Relaxed structures: amorphous SiO2/HfO2 with an oxide layer of 75% Cs and 25% P

Each slab has the added oxide between SiO2 below and HfO2 above. Learned potentials melted, quenched and relaxed it. DFT then relaxed only its middle, for up to 12 steps.

A slab (Cs6Hf24O104P2Si24), relaxed in r2SCAN:
160
Lattice="10.5 0 0 0 10.5 0 0 0 31" pbc="T T F"
O 5.676 0.878 5.478
O 5.989 3.707 5.61
O 4.788 8.552 5.694
O 7.83 5.786 5.885
O 5.156 6.067 6.24
O -0.001 6.681 6.333
Si 5.198 10.013 6.297
Si 5.959 2.256 6.36
Si 6.423 5.077 6.386
O 2.629 6.923 6.372
Si 4.192 7.309 6.6
O 1.403 4.589 6.749
Si 8.938 6.659 6.74
O 8.448 8.192 6.733
O 2.158 2.069 6.754
O 8.978 0.225 6.968
O 7.445 2.252 6.983
O 3.774 10.405 6.966
Si 1.363 6.176 7.073
O 10.113 2.678 7.276
O 6.44 9.789 7.318
Si 1.163 3.161 7.436
O 4.737 2.256 7.46
Si 8.029 9.513 7.526
Si 3.377 1.341 7.55
Si 8.837 1.728 7.581
O 6.666 4.734 7.98
O 4.245 7.67 8.197
O 8.926 6.031 8.251
O 1.363 6.406 8.7
O 6.693 7.176 8.821
Si 7.486 5.762 8.934
O 2.813 1.052 9.047
O 1.645 3.34 8.992
O 8.263 9.516 9.136
O 8.643 1.626 9.188
Si 5.213 7.354 9.438
Si 2.365 2.312 9.982
Si 8.541 0.271 10.146
Si 1.599 6.995 10.155
O 0.896 8.418 10.287
O 4.97 6.025 10.387
O 5.068 8.654 10.397
O 3.741 2.927 10.544
O 7.862 5.476 10.472
O 9.894 10.417 10.97
O 7.4 0.547 11.236
O 1.327 2.047 11.178
O 2.359 6.311 11.28
Si 0.497 9.389 11.563
O 7.128 7.843 11.723
Si 7.652 6.305 11.879
Si 5.631 8.493 11.916
Si 4.918 5.783 12.037
Si 4.213 2.863 12.083
O 1.81 10.208 12.067
O 5.631 2.131 12.23
Si 6.529 0.791 12.617
Si 1.691 1.285 12.604
O 4.178 4.435 12.564
O 6.454 5.456 12.557
O 4.711 7.318 12.641
Cs 9.205 3.197 12.738
O 9.035 6.286 12.684
O 5.586 9.896 12.697
O 0.014 8.447 12.765
O 3.184 1.926 12.938
Si 9.625 7.446 13.746
O 0.674 1.435 13.761
O 7.271 1.072 13.96
O 0.241 6.61 14.626
O 8.554 8.2 14.572
Cs 2.697 8.56 14.565
Cs 4.422 2.359 15.631
Cs 9.485 0.318 15.761
Cs 6.238 8.835 15.957
Si 0.542 6.049 16.127
O 4.983 6.286 16.167
O 0.605 4.45 16.25
O 1.928 6.645 16.678
O 3.09 0.064 16.841
O 9.659 6.522 17.006
Cs 7.209 4.381 17.2
O 1.399 1.791 17.519
Hf 3.78 6.287 17.57
O 3.523 4.145 17.68
P 2.031 0.414 17.831
Hf 1.438 3.8 18.029
O 0.895 9.878 17.984
O 4.088 8.148 18.349
O 8.366 8.277 18.261
P 9.312 7.058 18.432
O 10.246 4.076 18.976
O 0.16 7.401 19.073
O 2.646 0.39 19.325
O 2.368 5.533 19.34
O 5.256 5.67 19.253
O 8.557 6.025 19.269
O 5.796 0.059 19.486
O 9.241 0.242 19.491
O 5.626 2.8 19.489
O 2.323 2.96 19.659
Hf 4.078 3.994 19.752
Hf 4.189 9.349 19.825
Hf 0.344 9.292 19.936
Hf 7.676 9.419 19.981
O 5.952 8.245 20.574
O 2.238 8.393 20.554
O 8.18 2.928 20.73
Hf 9.37 4.558 20.658
O 9.189 8.586 20.836
Hf 5.668 1.514 21.001
Hf 5.903 6.333 21.032
Hf 2.118 6.46 21.026
Hf 9.341 1.441 21.15
Hf 2.215 1.693 21.152
O 0.365 2.701 21.316
O 0.662 0.129 21.481
O 4.043 0.171 21.526
O 7.464 0.313 21.544
O 4.013 2.72 21.45
O 3.993 5.562 21.51
O 7.518 5.374 21.56
O 0.469 5.503 21.561
O 2.267 1.407 23.233
O 5.767 1.411 23.234
O 9.26 1.412 23.235
O 2.268 6.657 23.233
O 5.766 6.66 23.232
O 9.259 6.661 23.233
O 2.272 4.132 23.425
O 5.772 4.134 23.43
O 9.271 4.136 23.43
O 2.273 9.382 23.426
O 5.773 9.385 23.431
O 9.271 9.386 23.43
Hf 7.521 0.002 23.722
Hf 0.522 5.248 23.717
Hf 4.022 5.249 23.717
Hf 7.52 5.251 23.72
Hf 0.522 10.498 23.718
Hf 4.023 10.499 23.718
Hf 2.272 2.662 24.817
Hf 5.772 2.664 24.82
Hf 9.271 2.665 24.82
Hf 2.272 7.911 24.816
Hf 5.772 7.912 24.819
Hf 9.271 7.915 24.818
O 0.518 1.369 25.187
O 4.022 1.369 25.19
O 7.517 1.372 25.194
O 0.524 3.81 25.244
O 4.02 3.811 25.244
O 7.523 3.814 25.246
O 0.518 6.619 25.185
O 4.021 6.618 25.189
O 7.517 6.621 25.192
O 0.524 9.06 25.243
O 4.021 9.06 25.244
O 7.523 9.063 25.246

A slab (Cs6Hf24O104P2Si24), relaxed in r2SCAN:
160
Lattice="10.5 0 0 0 10.5 0 0 0 30" pbc="T T F"
O 1.223 1.496 5.145
O 0.797 4.043 5.138
O 8.543 4.627 5.114
O 10.306 6.548 5.136
O 3.434 2.932 5.429
O 5.775 4.204 5.374
O 0.224 9.252 5.473
Si 10.056 5 5.618
Si 1.808 2.898 5.754
Si 1.114 0.074 5.926
Si 7.151 4.893 5.938
O 6.842 6.506 5.97
O 2.092 7.518 5.966
Si 0.482 7.724 6.018
O 2.669 10.062 5.979
Si 4.738 3.371 6.332
O 4.549 8.046 6.276
Si 3.081 8.616 6.613
Si 5.918 7.465 6.907
O 5.706 2.26 7.102
O 10.038 4.964 7.249
O 0.391 0.531 7.294
O 1.788 3.089 7.391
O 7.397 4.171 7.384
O 6.677 8.809 7.388
O 8.363 1.619 7.479
O 4.088 4.281 7.528
O 0.072 7.45 7.593
Si 7.131 2.637 7.869
Si 9.507 0.617 8.102
O 5.611 6.534 8.199
O 2.691 8.867 8.179
O 8.942 9.605 8.206
Si 2.647 4.184 8.263
O 1.87 5.605 8.253
Si 0.286 5.98 8.274
Si 7.537 9.067 8.734
O 6.791 2.592 9.47
O 9.874 1.014 9.614
Si 6.562 6.429 9.556
O 7.581 7.693 9.566
O 6.793 10.215 9.555
Si 2.865 9.436 9.696
O 2.78 3.831 9.776
O 10.084 5.965 9.751
O 4.175 10.429 9.818
O 7.576 5.173 9.855
O 1.607 10.248 10.258
Si 9.046 5.052 10.645
Si 5.589 10.314 10.599
O 5.455 6.589 10.726
O 3.242 8.163 10.681
Si 0.085 0.154 10.831
O 9.96 3.724 10.906
Si 6.215 2.577 10.979
O 4.739 3.152 11.199
Si 3.251 3.755 11.286
O 6.02 1.057 11.523
Si 4.597 7.738 11.484
O 9.885 9.42 11.485
O 5.532 9.061 11.61
O 2.052 2.924 11.939
O 0.156 1.354 11.976
O 7.234 3.264 12.027
Si 0.365 2.981 12.13
O 3.427 5.136 12.089
O 8.517 5.521 12.162
Si 7.381 4.608 12.931
Cs 0.705 6.975 12.988
O 4.284 7.291 13.002
O 5.958 5.311 13.136
Si 4.35 5.664 13.358
O 0.102 3.606 13.528
Cs 8.334 0.208 13.575
Cs 2.312 0.84 13.988
O 7.863 4.089 14.402
O 3.807 5.304 14.763
O 0.156 1.033 15.945
P 7.863 4.415 15.929
O 0.542 7.251 15.982
Cs 1.549 4.2 16.112
O 8.315 5.866 16.097
Cs 5.45 7.024 16.41
O 7.528 0.758 16.497
O 6.461 4.205 16.485
O 8.877 3.503 16.614
O 5.423 9.837 17.138
Hf 9.423 1.501 17.22
Hf 9.691 7.006 17.211
Cs 1.876 9.483 17.229
P 6.282 0.59 17.361
O 5.405 1.838 17.364
O 8.471 8.54 17.43
Hf 5.706 3.659 18.426
O 10.347 2.701 18.633
O 4.097 4.848 18.647
O 10.07 5.544 18.672
O 6.826 0.205 18.835
O 9.934 0.249 18.784
O 7.506 2.592 18.771
O 3.628 0.286 18.991
O 7.117 5.119 19.002
O 0.027 8.028 19.009
Hf 8.915 3.942 19.302
Hf 8.716 9.143 19.317
Hf 5.005 9.402 19.316
O 3.832 7.787 19.441
O 6.656 8.141 19.536
O 5.266 2.551 20.149
Hf 3.611 6.007 20.19
O 1.851 2.61 20.318
Hf 0.193 1.457 20.401
Hf 10.458 6.594 20.419
Hf 3.398 1.459 20.529
Hf 7.129 1.492 20.531
Hf 7.129 6.491 20.524
O 8.91 2.594 20.843
O 1.743 5.674 20.84
O 8.793 7.736 20.788
O 8.564 0.019 20.934
O 1.716 0.157 20.993
O 8.873 5.259 20.953
O 5.357 5.555 21.015
O 5.346 10.49 20.985
O 0.026 1.286 22.614
O 3.532 1.282 22.609
O 7.038 1.282 22.609
O 0.036 6.538 22.623
O 3.542 6.537 22.614
O 7.037 6.535 22.618
O 0.033 4.012 22.812
O 3.536 4.009 22.8
O 7.036 4.008 22.809
O 0.031 9.257 22.815
O 3.532 9.257 22.808
O 7.036 9.255 22.81
Hf 1.787 5.128 23.098
Hf 5.286 5.126 23.097
Hf 8.784 5.127 23.104
Hf 1.782 10.374 23.097
Hf 5.285 10.371 23.091
Hf 8.782 10.375 23.098
Hf 0.032 2.539 24.198
Hf 3.534 2.539 24.191
Hf 7.033 2.535 24.195
Hf 0.033 7.79 24.208
Hf 3.535 7.788 24.201
Hf 7.034 7.787 24.204
O 1.782 1.247 24.565
O 5.285 1.243 24.56
O 8.78 1.244 24.571
O 1.787 3.687 24.62
O 5.281 3.685 24.621
O 8.782 3.686 24.628
O 1.792 6.496 24.573
O 5.285 6.493 24.574
O 8.783 6.495 24.58
O 1.783 8.939 24.628
O 5.284 8.937 24.624
O 8.782 8.938 24.632

A slab (Cs6Hf24O104P2Si24), relaxed in r2SCAN:
160
Lattice="10.5 0 0 0 10.5 0 0 0 30" pbc="T T F"
O 4.267 8.167 5.003
O 4.216 2.88 5.131
O 5.078 5.465 5.056
O 3.462 0.288 5.246
O 9.48 2.924 5.443
O 1.594 2.156 5.525
O 6.843 3.628 5.495
O 1.657 8.867 5.642
Si 5.203 6.975 5.682
Si 3.172 1.799 5.802
Si 5.261 3.991 5.756
O 6.788 7.422 5.784
Si 3.259 9.254 5.753
O 10.28 0.239 5.878
O 8.656 5.58 5.965
O 9.494 8.159 6.014
Si 0.085 1.847 6.074
Si 8.335 3.964 6.07
Si 8.275 7.118 6.446
Si 0.212 9.227 6.365
O 4.516 6.729 7.122
O 3.715 9.208 7.323
O 3.427 1.845 7.413
O 4.916 3.97 7.368
O 0.013 2.103 7.676
O 8.313 3.641 7.65
O 0.502 9.185 7.984
O 8.092 7.309 8.066
Si 3.869 7.798 8.121
Si 4.4 2.756 8.342
Si 9.313 2.744 8.544
O 2.362 7.375 8.549
O 5.733 1.923 8.737
O 10.342 6.741 8.812
Si 0.931 7.889 8.977
O 8.362 1.597 9.167
Si 8.819 6.903 9.43
O 4.718 8.297 9.388
O 3.551 3.175 9.637
Cs 1.747 0.596 9.695
O 10.061 3.575 9.707
Si 6.886 1.71 9.871
O 8.375 5.474 10.004
O 8.789 7.973 10.629
O 1.154 8.118 10.582
O 6.766 0.314 10.659
Si 9.523 4.644 10.812
O 6.823 2.937 10.906
Si 4.671 8.383 11.003
Si 3.158 3.009 11.257
O 0.174 5.686 11.308
O 4.093 6.942 11.359
O 1.692 2.591 11.589
O 6.148 8.544 11.577
O 3.792 9.653 11.619
O 4.195 1.8 11.747
Si 0.811 7.089 11.838
O 3.559 4.445 11.895
Si 6.81 9.969 12.036
O 8.908 3.899 12.08
Si 8.717 7.94 12.334
Si 7.451 3.165 12.413
Si 3.51 5.936 12.448
Si 4.224 0.428 12.616
O 8.235 9.514 12.637
O 2.044 6.584 12.777
O 10.345 7.982 12.761
O 8.057 6.742 13.042
O 5.746 0.095 13.095
O 6.475 4.276 13.122
O 7.792 1.913 13.282
Cs 0.072 0.989 13.394
O 4.388 5.933 13.798
O 3.362 0.596 13.971
Si 5.457 4.777 14.246
Cs 9.553 4.812 14.683
O 4.621 3.539 14.842
Hf 3.622 1.977 15.438
O 6.224 5.589 15.452
Cs 7.476 0.766 16.007
O 1.855 2.537 15.959
Cs 1.764 6.691 16.403
O 7.167 3.622 16.691
P 6.735 5.023 16.82
O 7.209 8.276 16.762
O 4.409 1.31 17.042
O 8.115 5.917 16.993
O 9.666 7.947 17.438
P 8.208 7.451 17.454
O 10.13 1.552 17.675
Cs 4.595 8.794 17.679
O 0.368 4.501 17.838
Hf 1.294 2.662 17.888
O 5.756 5.453 17.896
O 3.127 3.499 18.556
O 2.249 0.904 18.779
O 3.215 6.571 18.896
O 8.044 7.265 19.001
Hf 4.15 1.69 19.126
O 8.365 10.175 19.115
O 8.408 3.418 19.226
O 1.33 8.711 19.41
O 5.629 0.423 19.488
Hf 9.396 1.501 19.474
Hf 4.233 4.94 19.458
Hf 9.842 8.668 19.54
Hf 10.015 4.651 19.594
O 5.411 3.142 19.744
O 0.386 2.913 19.95
O 0.188 6.552 20.098
O 10.495 0.063 20.425
Hf 2.141 7.036 20.531
O 5.943 8.47 20.592
Hf 6.976 10.174 20.636
Hf 1.994 10.403 20.604
Hf 7.068 3.576 20.717
O 5.893 5.371 20.662
Hf 7.073 6.936 20.787
O 3.35 1.367 21.047
O 7.951 1.632 21.073
O 8.45 5.164 21.114
O 3.137 5.289 21.104
O 8.564 8.548 21.175
O 3.065 8.724 21.183
O 1.921 3.401 22.805
O 7.169 3.402 22.805
O 1.921 6.902 22.803
O 7.171 6.898 22.803
O 1.921 10.403 22.803
O 7.171 10.4 22.804
O 4.449 3.405 23.004
O 9.699 3.396 23.005
O 4.45 6.902 23.002
O 9.7 6.899 23.001
O 4.449 10.402 23.005
O 9.701 10.399 23.003
Hf 8.588 1.648 23.289
Hf 3.339 1.653 23.288
Hf 8.589 5.149 23.288
Hf 3.338 5.154 23.289
Hf 3.338 8.651 23.288
Hf 8.589 8.65 23.288
Hf 0.675 3.397 24.391
Hf 5.924 3.402 24.392
Hf 0.674 6.898 24.39
Hf 5.926 6.9 24.39
Hf 0.677 10.398 24.391
Hf 5.924 10.4 24.391
O 1.972 1.649 24.761
O 7.219 1.65 24.76
O 10.031 1.647 24.816
O 4.779 1.654 24.817
O 10.032 5.148 24.813
O 1.973 5.152 24.762
O 4.781 5.154 24.815
O 7.223 5.153 24.763
O 1.972 8.65 24.761
O 10.031 8.648 24.815
O 4.78 8.65 24.815
O 7.221 8.653 24.76

A slab (Cs6Hf24O104P2Si24), relaxed in r2SCAN:
160
Lattice="10.5 0 0 0 10.5 0 0 0 31" pbc="T T F"
O 6.141 0.869 5.498
O 4.824 8.987 5.619
O 6.362 3.542 5.725
O 5.346 5.989 5.676
O 8.602 1.873 5.785
O 3.577 0.885 6.119
Si 7.016 2.098 6.125
Si 4.957 0.007 6.226
O 10.083 3.88 6.248
O 0.947 1.643 6.259
O 9.335 6.486 6.309
Si 5.143 7.518 6.286
O 1.465 5.712 6.353
Si 9.977 2.309 6.594
Si 5.979 4.816 6.655
Si 10.425 5.354 6.805
O 6.708 7.78 6.767
Si 2.174 0.802 6.939
O 1.809 9.721 6.911
O 3.753 7.246 7.149
Si 7.979 6.825 7.185
O 7.331 5.355 7.374
Si 2.366 6.455 7.503
O 6.782 2.084 7.738
O 5.356 10.391 7.824
O 5.014 4.557 7.935
O 1.222 7.476 8.049
O 9.706 1.882 8.14
Si 1.21 9.049 8.258
O 10.347 5.186 8.42
O 2.41 1.189 8.535
O 8.545 7.534 8.504
O 10.334 9.829 8.534
Si 6.513 0.741 8.595
O 2.702 5.34 8.63
O 7.905 10.429 8.614
Si 9.359 0.531 8.975
Si 4.13 4.897 9.251
O 2.181 9.302 9.537
Si 2.572 0.325 9.922
Si 10.179 5.061 10.008
O 6.209 1.249 10.079
O 4.624 6.197 10.12
Si 8.312 7.204 10.084
O 4.05 3.607 10.208
O 8.993 3.931 10.293
O 7.143 6.088 10.395
O 9.532 0.959 10.528
O 9.692 6.505 10.575
O 3.989 0.205 10.656
O 0.968 4.5 10.792
O 7.858 8.556 10.835
O 1.6 0.897 11.048
Si 5.316 0.807 11.34
Si 5.777 6.149 11.274
P 8.146 3.475 11.561
Si 0.143 1.013 11.731
Si 4.24 3.57 11.832
O 5.286 4.825 12.145
O 6.067 10.126 12.148
O 4.956 2.145 12.213
O 5.949 7.464 12.234
Si 6.996 8.781 12.218
Si 1.15 3.922 12.319
O 0.264 2.509 12.439
O 2.763 3.631 12.491
O 8.209 4.461 12.656
O 10.318 10.258 12.665
Cs 2.933 8.22 13.06
O 0.629 5.038 13.327
O 10.407 7.687 13.439
O 8.071 8.893 13.383
Si 9.693 9.147 13.774
Si 0.166 6.3 14.352
O 3.657 5.27 14.947
Cs 6.498 5.527 14.961
O 9.406 5.888 15.228
O 1.491 6.599 15.241
O 9.867 9.721 15.205
O 3.552 10.038 15.2
O 5.505 8.451 15.369
P 4.373 9.136 16.122
Cs 4.114 2.33 16.247
Cs 9.971 3.101 16.388
Hf 2.993 6.037 16.627
O 3.44 8.038 16.802
Cs 8.088 8.165 16.821
O 4.893 10.032 17.332
O 4.648 5.123 17.425
O 1.633 4.836 17.477
Cs 1.292 10.143 17.488
O 3.422 1.265 19.041
O 9.762 1.387 19.114
O 9.706 9.183 19.069
O 6.656 1.335 19.212
O 6.736 4.081 19.193
O 9.937 4.054 19.182
O 3.054 6.353 19.206
O 9.99 6.547 19.246
O 6.702 6.582 19.221
Hf 5.04 0.063 19.329
Hf 1.144 5.281 19.337
Hf 5.042 5.32 19.344
O 6.753 9.313 19.259
Hf 8.352 0.007 19.722
Hf 8.347 5.213 19.757
O 1.604 3.637 20.368
O 4.614 3.674 20.482
O 1.474 8.858 20.47
O 4.584 8.946 20.465
Hf 3.047 2.251 20.722
Hf 10.151 2.545 20.662
Hf 6.558 2.677 20.724
Hf 6.592 7.917 20.743
Hf 10.156 7.998 20.69
Hf 3.001 7.685 20.777
O 8.343 3.759 21.12
O 4.921 1.187 21.211
O 1.286 6.405 21.213
O 4.91 6.488 21.177
O 8.371 9.056 21.184
O 1.285 1.302 21.258
O 8.329 1.289 21.277
O 8.289 6.539 21.256
O 3.077 2.411 22.875
O 6.585 2.408 22.874
O 10.084 2.409 22.877
O 3.077 7.661 22.872
O 6.585 7.659 22.87
O 10.083 7.658 22.872
O 3.085 5.135 23.067
O 6.587 5.133 23.062
O 10.088 5.131 23.068
O 3.085 10.386 23.066
O 6.587 10.384 23.068
O 10.087 10.382 23.067
Hf 1.335 1.003 23.36
Hf 4.837 1.001 23.358
Hf 8.338 1 23.36
Hf 8.338 6.25 23.355
Hf 1.335 6.252 23.358
Hf 4.838 6.25 23.353
Hf 3.086 3.668 24.459
Hf 6.588 3.667 24.455
Hf 10.087 3.665 24.461
Hf 3.085 8.917 24.456
Hf 6.587 8.913 24.455
Hf 10.086 8.914 24.457
O 1.335 2.375 24.832
O 4.835 2.376 24.826
O 8.337 2.373 24.83
O 1.333 7.625 24.828
O 4.836 7.624 24.821
O 8.335 7.622 24.825
O 1.338 4.818 24.888
O 4.839 4.816 24.882
O 8.335 4.816 24.884
O 1.337 10.067 24.886
O 4.836 10.065 24.885
O 8.337 10.063 24.887

A slab (Cs6Hf24O104P2Si24), relaxed in r2SCAN:
160
Lattice="10.5 0 0 0 10.5 0 0 0 31" pbc="T T F"
O 1.266 4.502 5.458
O 9.204 5.132 5.635
O 0.423 7.21 5.567
O 2.024 1.841 5.784
O 6.231 4.824 5.823
O 7.524 7.031 5.892
O 1.295 9.807 5.852
Si 0.225 5.643 6.023
O 9.134 9.117 6.006
O 6.347 9.361 5.973
O 3.734 3.728 6.167
Si 7.704 5.474 6.23
Si 2.143 3.384 6.287
Si 0.193 8.676 6.292
O 3.873 10.435 6.375
Si 2.305 0.413 6.517
Si 7.675 8.526 6.454
Si 4.957 4.532 6.852
Si 5.14 9.681 7.048
O 4.251 5.845 7.49
O 0.579 5.734 7.617
O 1.551 3.405 7.829
O 7.866 5.01 7.778
O 4.654 8.32 7.788
O 0.396 8.59 7.883
O 2.048 0.667 8.101
O 5.615 3.677 8.069
O 7.579 8.41 8.079
O 5.914 10.472 8.25
O 7.849 2.363 8.518
Si 7.139 3.821 8.598
Si 4.088 7.032 8.578
Si 1.022 4.642 8.741
O 2.556 7.418 8.928
Si 7.001 9.549 9.073
Si 1.189 8.236 9.231
O 8.295 10.457 9.441
Si 2.05 0.601 9.719
O 10.219 4.706 9.741
O 2.227 4.901 9.816
Si 7.975 1.476 9.869
O 4.854 6.566 9.943
O 1.569 9.579 10.044
O 7.278 4.214 10.128
O 0.14 7.376 10.093
O 3.482 0.984 10.386
O 6.287 8.895 10.351
O 1.042 1.631 10.492
O 6.64 1.381 10.796
Si 10.143 6.009 10.763
O 9.058 2.096 10.863
O 8.612 6.202 11.257
Si 2.157 4.946 11.457
Si 7.59 4.953 11.509
Si 4.926 6.242 11.551
Si 5.625 8.994 11.838
O 0.77 5.692 11.91
O 4.147 9.617 11.886
Si 3.731 0.669 12.008
O 6.089 5.213 12.015
O 3.462 5.721 12.002
Si 1.315 2.067 12.058
O 2.121 3.469 12.07
Si 6.487 1.045 12.395
Si 8.944 2.507 12.414
O 5.407 7.522 12.398
O 8.45 4.037 12.526
O 4.962 1.528 12.648
O 2.301 0.963 12.698
O 6.623 9.95 12.68
O 10.447 2.236 12.941
O 7.765 1.679 13.179
Cs 1.594 7.66 14.562
O 4.054 10.229 14.967
O 1.774 0.571 15.792
Cs 9.583 0.6 16.065
P 3.091 10.376 16.127
O 9.994 8.392 16.42
O 2.815 8.936 16.701
Cs 6.222 8.413 16.901
O 0.881 6.441 17.246
O 3.762 0.658 17.346
O 3.904 6.176 17.307
P 10.358 7.553 17.646
Cs 2.16 3.786 17.683
Hf 2.871 7.459 18.18
O 9.059 7.102 18.361
Cs 5.781 4.172 18.701
O 0.765 8.357 18.682
O 4.124 8.787 19.151
Hf 3.944 0.384 19.369
O 5.92 0.656 19.646
O 6.461 7.651 19.599
O 3.434 2.314 20
O 2.474 6.486 19.987
O 2.12 10.4 20.27
Cs 10.226 1.764 20.382
Hf 8.24 7.267 20.374
O 10.205 6.333 20.594
O 9.514 8.965 20.602
O 7.357 5.5 20.707
Hf 0.972 8.022 20.76
Hf 5.246 8.407 20.976
O 6.832 2.779 21.138
O 4.507 10.259 21.498
Hf 6.398 0.875 21.615
O 2.984 8.229 21.605
O 7.002 9.275 21.643
Hf 3.277 2.923 21.837
O 1.721 4.338 21.848
O 4.502 4.554 21.755
Hf 3.152 6.121 21.933
Hf 6.836 4.401 22.174
Hf 10.408 5.2 22.201
Hf 2.542 10.188 22.213
O 0.703 9.364 22.339
O 8.379 0.848 22.392
O 1.798 1.62 22.54
O 8.791 4.13 22.489
O 4.976 7.015 22.46
O 8.595 7.351 22.55
Hf 9.1 9.457 22.492
O 1.26 6.777 22.598
O 4.859 1.916 22.653
O 6.657 0.348 24.215
O 3.151 0.352 24.21
O 10.147 0.351 24.213
O 3.156 5.606 24.21
O 6.659 5.598 24.213
O 10.156 5.601 24.21
O 3.156 2.876 24.412
O 6.656 2.873 24.419
O 10.154 2.877 24.414
O 3.154 8.128 24.396
O 6.653 8.122 24.404
O 10.151 8.126 24.4
Hf 1.403 1.762 24.7
Hf 4.904 1.762 24.706
Hf 8.405 1.759 24.707
Hf 1.402 7.011 24.688
Hf 4.902 7.009 24.694
Hf 8.403 7.007 24.694
Hf 3.156 4.348 25.796
Hf 6.658 4.344 25.8
Hf 10.158 4.347 25.798
Hf 3.152 9.592 25.789
Hf 6.654 9.589 25.794
Hf 10.152 9.59 25.792
O 1.399 0.381 26.165
O 4.899 0.38 26.168
O 8.402 0.378 26.174
O 1.407 3.196 26.227
O 4.905 3.196 26.232
O 8.407 3.194 26.235
O 1.405 5.637 26.161
O 4.903 5.635 26.166
O 8.408 5.634 26.169
O 1.404 8.441 26.216
O 4.901 8.44 26.22
O 8.403 8.438 26.221

A slab (Cs6Hf24O104P2Si24), relaxed in r2SCAN:
160
Lattice="10.5 0 0 0 10.5 0 0 0 31" pbc="T T F"
O 4.432 2.27 5.447
O 1.666 3.479 5.564
O 6.175 0.134 5.732
O 9.395 3.806 5.791
O 7.003 2.709 5.864
O 8.606 9.774 6.115
Si 5.783 1.675 6.174
Si 3.135 2.977 6.18
O 7.207 5.324 6.407
O 6.801 7.912 6.388
O 0.163 8.031 6.438
Si 0.353 3.848 6.515
Si 7.929 3.869 6.517
Si 7.053 9.508 6.558
O 0.58 0.2 6.672
O 3.737 4.37 6.745
O 2.503 6.864 6.891
Si 10.016 9.482 6.855
O 0.433 5.36 7.132
O 2.725 1.775 7.185
Si 6.63 6.561 7.293
Si 0.928 6.899 7.345
Si 3.577 5.791 7.49
O 5.041 6.431 7.582
Si 1.262 1.297 7.675
O 0.365 2.667 7.662
O 5.627 1.62 7.808
O 8.175 3.65 8.104
O 6.676 9.743 8.131
O 9.646 9.429 8.423
O 7.392 6.573 8.738
Si 6.426 0.661 8.866
O 2.892 5.455 8.922
O 0.65 7.372 8.9
O 1.536 0.612 9.103
O 7.923 1.244 9.128
Si 8.241 2.785 9.463
Si 10.24 8.514 9.61
Si 8.156 6.548 10.176
O 5.604 0.461 10.253
O 9.651 2.888 10.292
O 9.242 5.365 10.337
O 5.095 5.437 10.419
Si 3.511 5.682 10.379
O 8.97 7.925 10.397
O 7.078 3.247 10.502
Si 1.683 0.028 10.576
O 3.184 9.962 10.564
O 0.575 9.35 10.716
O 3.262 7.181 10.965
Si 9.628 4.146 11.345
O 2.899 4.572 11.338
Si 4.508 10.488 11.343
O 7.197 6.419 11.463
O 1.478 1.061 11.801
Si 5.864 5.6 11.843
O 0.469 4.457 12.14
O 4.94 9.086 12.096
Si 7.128 3.03 12.164
Si 4.025 7.756 12.286
O 4.004 1.082 12.427
O 8.572 3.807 12.524
O 6.048 4.21 12.63
Si 1.989 4.399 12.629
O 7.016 1.62 12.802
O 5.003 6.578 12.822
Si 2.502 1.388 13.098
Cs 9.407 10.146 13.238
O 2.367 3.024 13.349
O 2.89 8.015 13.425
O 2.25 5.593 13.723
O 0.49 7.416 14.084
P 1.918 7.068 14.268
O 2.104 0.668 14.42
Cs 4.835 9.76 15.281
Cs 7.584 4.503 15.391
O 2.477 7.083 15.692
Cs 1.172 3.91 16.194
O 5.97 0.886 17.233
O 5.101 6.805 17.318
O 8.03 2.346 17.425
O 7.954 7.048 17.417
Cs 0.28 0.619 17.604
Hf 3.106 7.375 17.697
Cs 4.558 3.312 17.754
O 9.472 4.686 17.892
O 0.875 7.866 17.968
P 7.164 1.223 18.058
Si 6.513 6.537 18.092
O 3.772 9.152 18.133
O 2.609 5.418 18.153
Hf 9.805 6.59 18.19
O 6.696 4.933 18.304
O 8.043 0.007 18.427
Hf 8.219 3.737 19.223
O 6.72 2.025 19.396
O 6.434 7.376 19.527
O 9.629 2.465 19.695
O 9.331 7.722 19.729
O 2.744 7.494 19.806
O 2.543 3.196 19.977
O 0.404 5.767 20.043
O 5.993 9.988 19.976
Hf 2.492 5.18 20.07
Hf 0.912 8.653 20.055
Hf 4.121 9.182 20.178
Hf 7.86 9.215 20.157
O 2.178 10.227 20.242
O 9.941 10.096 20.292
O 4.451 5.35 20.621
O 8.035 5.194 20.712
Hf 6.08 1.187 21.347
Hf 9.496 1.362 21.325
Hf 2.717 1.626 21.294
Hf 5.953 6.382 21.294
Hf 9.485 6.439 21.395
O 4.24 0.207 21.473
O 7.818 0.039 21.598
O 4.724 7.895 21.679
O 0.831 2.16 21.848
O 7.804 2.524 21.784
O 4.487 2.574 21.802
O 7.846 7.714 21.769
O 0.606 7.824 21.788
O 2.608 1.294 23.437
O 6.109 1.298 23.437
O 9.616 1.294 23.438
O 2.607 6.544 23.438
O 6.106 6.547 23.436
O 9.615 6.545 23.438
O 2.607 3.822 23.633
O 6.104 3.825 23.63
O 9.605 3.823 23.635
O 2.604 9.072 23.637
O 6.104 9.074 23.633
O 9.601 9.072 23.636
Hf 0.856 2.709 23.921
Hf 4.355 2.711 23.92
Hf 7.854 2.713 23.922
Hf 0.853 7.959 23.924
Hf 4.353 7.962 23.922
Hf 7.852 7.961 23.924
Hf 2.605 0.047 25.023
Hf 6.104 0.047 25.022
Hf 9.605 0.046 25.022
Hf 2.607 5.296 25.022
Hf 6.105 5.297 25.021
Hf 9.608 5.296 25.022
O 0.857 1.339 25.395
O 4.354 1.342 25.393
O 7.856 1.341 25.392
O 0.856 4.15 25.445
O 4.357 4.15 25.447
O 7.853 4.151 25.446
O 0.857 6.59 25.397
O 4.355 6.592 25.395
O 7.856 6.59 25.392
O 0.852 9.399 25.447
O 4.355 9.402 25.448
O 7.851 9.4 25.45
